Relaxed structures: amorphous La58Al42 oxide

A learned potential made each cell by melting and quenching, and DFT then relaxed it at 0 K.

A cell of the glass, with its volume free (Al17La23O60), relaxed in r2SCAN+rVV10:
100
Lattice="11.4958 0 0 0 11.4958 0 0 0 11.4958" pbc="T T T"
La 8.028 1.197 0.093
O 7.869 9.488 0.719
O 7.023 2.926 0.888
O 1.849 3.526 1.088
Al 3.147 6.829 1.138
La 1.714 9.488 1.235
O 1.359 6.731 1.323
La 4.559 3.363 1.39
La 10.048 6.784 1.441
O 10.908 9.132 1.549
O 1.863 0.25 1.56
O 8.03 5.638 1.729
O 6.069 11.254 1.722
O 3.656 8.312 1.887
O 3.851 5.555 2.064
O 9.023 1.339 2.172
Al 7.133 9.88 2.222
La 6.062 6.436 2.697
La 8.158 3.518 3.024
O 4.21 1.761 3.138
La 1.445 4.684 3.089
O 6.193 8.748 3.127
Al 5.422 0.497 3.205
O 5.986 4.166 3.261
O 8.362 10.309 3.473
Al 8.477 0.558 3.647
O 10.228 4.689 3.648
O 1.624 9.709 3.632
La 2.117 0.697 3.76
O 6.854 1.223 3.908
O 9.248 7.519 4.019
La 10.87 9.195 4.043
La 3.662 8.549 4.246
O 4.444 10.869 4.178
O 0.35 6.671 4.373
O 0.996 2.687 4.465
O 3.131 4.197 4.605
Al 10.117 6.136 4.676
O 9.561 0.948 4.959
O 6.102 6.81 5.055
La 5.21 3.052 5.205
La 7.166 8.825 5.306
O 7.87 3.423 5.575
Al 2.029 3.436 5.774
La 10.262 3.235 5.9
Al 1.086 6.614 6.02
O 2.66 7.342 5.994
Al 4.383 11.092 5.974
O 2.695 0.122 6.135
O 11.042 10.454 6.152
O 9.65 5.554 6.26
O 5.454 0.853 6.414
O 1.083 4.844 6.413
O 4.769 9.415 6.385
Al 9.736 0.062 6.456
O 11.38 7.73 6.672
O 3.309 2.705 6.854
La 7.052 5.528 6.931
O 8.266 10.667 6.906
O 0.903 2.458 7.078
Al 2.238 1.326 7.33
O 8.068 7.921 7.278
Al 0.003 9.298 7.389
O 9.74 1.355 7.646
O 5.919 3.514 7.556
La 7.213 1.566 7.668
La 3.637 8.03 8
Al 0.892 4.091 8.148
O 1.563 9.447 8.077
Al 8.431 9.391 8.132
La 10.097 6.514 8.512
O 10.691 3.749 8.569
O 5.061 6.385 8.564
O 10.18 9.357 8.591
O 0.883 5.864 8.739
O 2.366 0.662 8.942
O 8.139 5.515 8.877
Al 10.002 2.243 9.182
La 4.361 2.999 9.171
Al 2.076 10.472 9.354
O 1.976 3.48 9.462
O 6.056 1.069 9.624
O 7.585 9.652 9.637
O 8.385 2.616 9.771
O 3.572 9.736 9.886
Al 5.045 6.24 10.31
O 10.491 1.137 10.497
O 0.927 10.447 10.676
O 5.291 4.548 10.773
O 9.262 7.718 10.794
La 7.863 4.738 10.928
La 1.212 5.234 10.912
O 3.424 6.674 10.906
Al 7.603 8.357 10.867
La 10.166 10.051 10.927
La 4.972 11.175 10.925
O 6.359 7.151 11.094
La 1.437 1.595 11.226
O 3.865 1.666 11.25
O 10.42 5.217 11.371

A cell of the glass, with its volume free (Al17La23O60), relaxed in r2SCAN+rVV10:
100
Lattice="11.4029 0 0 0 11.4029 0 0 0 11.4029" pbc="T T T"
Al 9.412 3.921 0.015
Al 5.855 10.316 0.095
O 10.227 5.451 0.154
La 4.102 5.055 0.307
Al 6.533 7.536 0.309
O 8.163 7.908 0.772
La 0.797 4.225 1.027
O 10.852 0.037 1.175
La 3.102 1.223 1.195
O 2.283 6.152 1.41
La 8.946 10.175 1.372
O 7.729 1.07 1.456
O 8.545 3.918 1.541
O 5.231 7.141 1.509
O 11.396 7.923 1.491
O 3.031 9.52 1.795
O 5.875 9.963 1.826
O 3.864 3.315 1.878
Al 4.57 8.791 2.113
La 9.366 6.422 2.292
Al 8.338 2.428 2.42
Al 11.239 1.067 2.51
O 1.109 2.302 2.455
Al 1.083 6.921 2.497
O 0.056 5.451 2.942
O 9.845 1.919 3.192
Al 5.524 6.581 3.163
O 3.874 0.795 3.417
O 7.208 6.347 3.417
La 6.279 0.395 3.453
O 7.032 2.638 3.574
O 8.237 10.465 3.662
O 4.869 8.164 3.751
O 0.323 11.336 3.76
O 1.731 7.721 3.925
O 4.723 5.308 3.988
O 9.675 7.839 4.084
La 2.112 10.074 4.078
La 3.8 3.082 4.175
La 11.187 3.453 4.576
La 7.536 8.414 4.881
La 7.147 4.489 5.071
La 9.966 11.036 5.35
La 3.37 6.968 5.426
O 0.867 5.322 5.625
O 9.25 3.893 5.659
O 5.828 11.036 5.76
O 5.587 2.57 5.923
O 1.795 2.778 5.959
O 8.005 6.503 6.038
La 10.878 7.282 5.994
O 0.502 9.407 6.107
O 3.261 9.635 6.172
O 10.941 1.561 6.319
O 3.589 4.807 6.409
O 5.421 8.022 6.432
O 8.109 0.982 6.571
Al 6.37 1.121 6.648
O 8.903 9.352 6.594
Al 4.971 9.727 6.558
Al 1.904 4.427 6.655
Al 1.14 1.551 7.175
O 1.936 7.436 7.338
Al 1.843 9.443 7.347
O 1.617 11.322 7.605
La 9.39 2.67 7.72
Al 8.115 6.486 7.75
La 4.763 3.525 8.004
O 6.872 5.168 8.136
O 9.823 6.309 8.088
O 5.44 9.998 8.244
O 5.918 1.387 8.345
O 2.85 2.257 8.332
O 1.56 4.758 8.364
La 7.969 10.241 8.495
O 0.318 2.338 8.647
Al 1.986 6.476 8.848
La 5.188 7.659 8.818
O 7.637 7.814 8.84
O 2.632 9.297 9.017
La 3.579 0.019 9.1
O 8.947 0.944 9.276
Al 1.704 3.235 9.27
O 3.603 6.086 9.507
Al 6.901 4.743 9.859
O 8.345 3.787 10.04
O 0.901 7.12 10.027
O 5.611 3.609 10.238
La 10 7.349 10.178
La 11.086 0.58 10.313
O 10.495 9.636 10.363
La 7.044 1.612 10.608
O 6.395 6.089 10.791
O 1.971 0.07 10.874
O 2.347 3.435 10.859
O 5.446 8.719 10.924
O 7.448 10.604 10.869
O 4.934 0.365 11.179
La 1.484 9.019 11.287
O 10.656 2.717 11.373

A cell of the glass, with its volume free (Al17La23O60), relaxed in r2SCAN+rVV10:
100
Lattice="11.4224 0 0 0 11.4224 0 0 0 11.4224" pbc="T T T"
O 1.326 9.741 0.002
La 11.377 0.247 0.323
O 2.124 1.413 0.381
O 9.303 1.529 0.364
O 9.465 10.154 0.504
La 5.249 9.903 0.596
Al 1.59 3.276 0.723
La 6.013 3.682 0.689
La 9.632 3.861 0.713
O 1.769 5.118 0.997
Al 0.527 6.316 1.125
O 3.668 8.069 1.145
Al 3.75 1.483 1.245
O 7.255 8.22 1.51
O 0.14 2.677 1.583
La 9.781 8.227 1.8
O 3.733 11.216 1.874
O 10.59 5.581 2.001
O 2.892 2.945 2.077
O 7.837 3.122 2.127
O 0.92 7.569 2.282
O 5.092 2.016 2.397
La 8.332 0.777 2.502
La 2.127 9.485 2.549
O 6.452 10.714 2.527
La 3.345 6.141 2.641
O 0.234 10.938 2.656
O 5.206 4.652 2.886
Al 7.129 9.187 2.979
Al 4.111 3.336 3.428
La 1.1 1.644 3.484
O 8.754 9.624 3.534
Al 10.375 5.56 3.784
O 9.243 6.885 3.785
O 3.47 7.933 4.041
La 5.054 0.309 4.109
O 2.836 4.344 4.314
O 6.178 8.587 4.305
O 10.196 1.295 4.376
La 7.085 3.666 4.431
O 9.567 4.108 4.396
O 2.517 0.147 4.601
O 7.272 1.144 4.611
O 0.396 5.737 4.801
O 4.774 2.574 4.907
La 10.662 10.289 4.914
Al 4.659 8.403 5.195
Al 10.307 2.797 5.297
O 0.645 2.979 5.478
Al 1.528 4.514 5.455
La 7.99 7.592 5.51
O 1.28 9.229 5.498
O 4.247 9.983 5.936
Al 2.506 10.419 5.948
O 6.909 5.543 6.009
O 10.069 8.404 6.164
La 0.503 7.193 6.733
O 5.033 7.555 6.68
O 7.187 2.959 6.811
La 8.153 0.753 6.951
O 9.789 2.732 6.954
O 7.612 9.683 7.056
O 10.515 11.09 7.08
La 4.954 2.709 7.219
O 1.655 5.034 7.164
Al 5.856 6.157 7.309
O 2.064 10.886 7.589
O 9.968 6.284 7.855
O 4.951 4.898 8.105
O 5.923 0.718 8.213
La 8.406 4.524 8.163
La 5.582 9.568 8.205
Al 0.387 10.718 8.186
La 0.294 2.782 8.311
O 2.904 2.621 8.359
O 7.135 6.805 8.401
La 9.214 8.534 8.406
O 0.176 9.054 8.885
La 2.894 4.88 9.323
O 8.818 0.212 9.399
O 0.444 0.61 9.379
La 2.834 0.735 9.66
O 9.732 3.146 9.66
O 7.053 2.435 9.999
O 2.211 7.231 10.032
O 7.575 9.152 10.027
O 4.742 10.931 10.042
Al 5.939 0.987 10.085
O 4.897 8.224 10.094
Al 8.69 1.803 10.159
O 1.258 3.545 10.379
Al 0.881 8.375 10.42
Al 8.256 10.6 10.747
La 6.776 6.979 10.797
Al 3.693 7.33 10.98
O 4.655 1.903 11.102
O 7.78 5.002 11.142
O 4.514 5.734 11.192
O 11.148 7.277 11.263
O 6.923 0.133 11.355

A cell of the glass, with its volume free (Al17La23O60), relaxed in r2SCAN+rVV10:
100
Lattice="11.3879 0 0 0 11.3879 0 0 0 11.3879" pbc="T T T"
Al 6.241 1.321 0.202
O 3.714 9.324 0.214
Al 7.795 10.237 0.503
O 0.896 10.364 0.607
Al 10.89 5.929 0.682
O 1.588 2.057 0.785
O 4.742 0.708 0.926
La 1.694 8.069 1.197
La 10.923 1.128 1.28
O 6.641 5.085 1.32
O 9.283 5.801 1.279
La 7.431 7.265 1.405
O 6.484 9.57 1.448
O 9.179 10.842 1.424
O 7.074 2.059 1.52
Al 4.784 9.249 1.603
O 3.634 3.619 1.722
O 0.722 5.953 1.966
O 4.587 7.523 2.026
Al 2.385 2.531 2.25
Al 4.544 0.501 2.662
O 9.515 2.125 2.872
La 5.478 4.166 2.944
O 4.253 10.18 2.993
O 2.932 1.089 3.101
Al 7.643 1.526 3.094
Al 9.388 10.404 3.138
La 9.039 4.461 3.166
O 8.712 8.798 3.186
O 1.277 3.167 3.454
Al 3.896 7.332 3.614
O 5.888 0.889 3.713
O 11.003 10.912 3.684
O 2.311 8.133 3.832
O 7.611 6.271 3.919
O 8.306 0.101 4.062
O 7.394 3.004 4.085
O 3.548 5.69 4.183
Al 8.715 7.561 4.394
La 1.996 10.647 4.395
La 0.858 5.629 4.476
O 10.298 6.94 4.72
O 3.944 2.879 4.781
O 4.989 7.973 4.84
Al 2.193 2.633 4.867
La 6.258 10.065 4.942
La 10.199 1.653 5.081
O 10.296 3.989 5.125
O 5.675 4.505 5.46
Al 3.849 4.576 5.579
O 1.298 1.36 5.679
La 6.068 2.188 5.879
O 8.08 8.296 5.882
O 2.127 4.038 5.985
O 4.095 10.379 6.022
La 6.328 6.534 6.155
La 3.081 8.045 6.407
O 1.243 9.82 6.426
O 1.077 6.891 6.599
La 10.623 8.465 6.627
O 8.488 2.16 6.795
O 4.033 5.824 7.013
O 6.393 11.342 7.012
La 9.175 4.503 7.31
Al 4.844 10.403 7.699
O 4.513 3.099 7.768
O 5.661 8.721 7.922
La 1.576 2.389 7.972
O 7.266 5.738 8.102
O 9.866 6.821 8.119
Al 1.602 10.05 8.145
Al 3.868 4.684 8.339
O 11.041 3.528 8.381
O 3.219 9.388 8.421
O 9.256 10.143 8.414
La 8.18 0.787 8.686
O 2.182 4.585 8.782
La 7.843 8.09 8.83
O 0.547 8.776 8.771
O 4.502 0.282 8.905
O 1.289 0.148 8.962
La 0.607 6.359 9.029
Al 4.613 1.994 9.161
O 8.673 3.612 9.503
O 3.08 2.325 9.929
O 4.56 5.163 9.855
Al 10.316 3.283 10
La 4.373 7.692 9.967
O 5.985 2.362 10.176
La 6.81 4.695 10.379
La 10.639 9.727 10.42
O 10.285 1.598 10.511
O 6.514 7.133 10.58
O 7.224 0.073 10.808
O 2.404 6.744 10.802
La 2.75 0.13 10.916
O 11.211 4.564 10.925
O 8.511 8.897 11.023
La 2.526 4.33 11.191
O 11.163 7.468 11.22
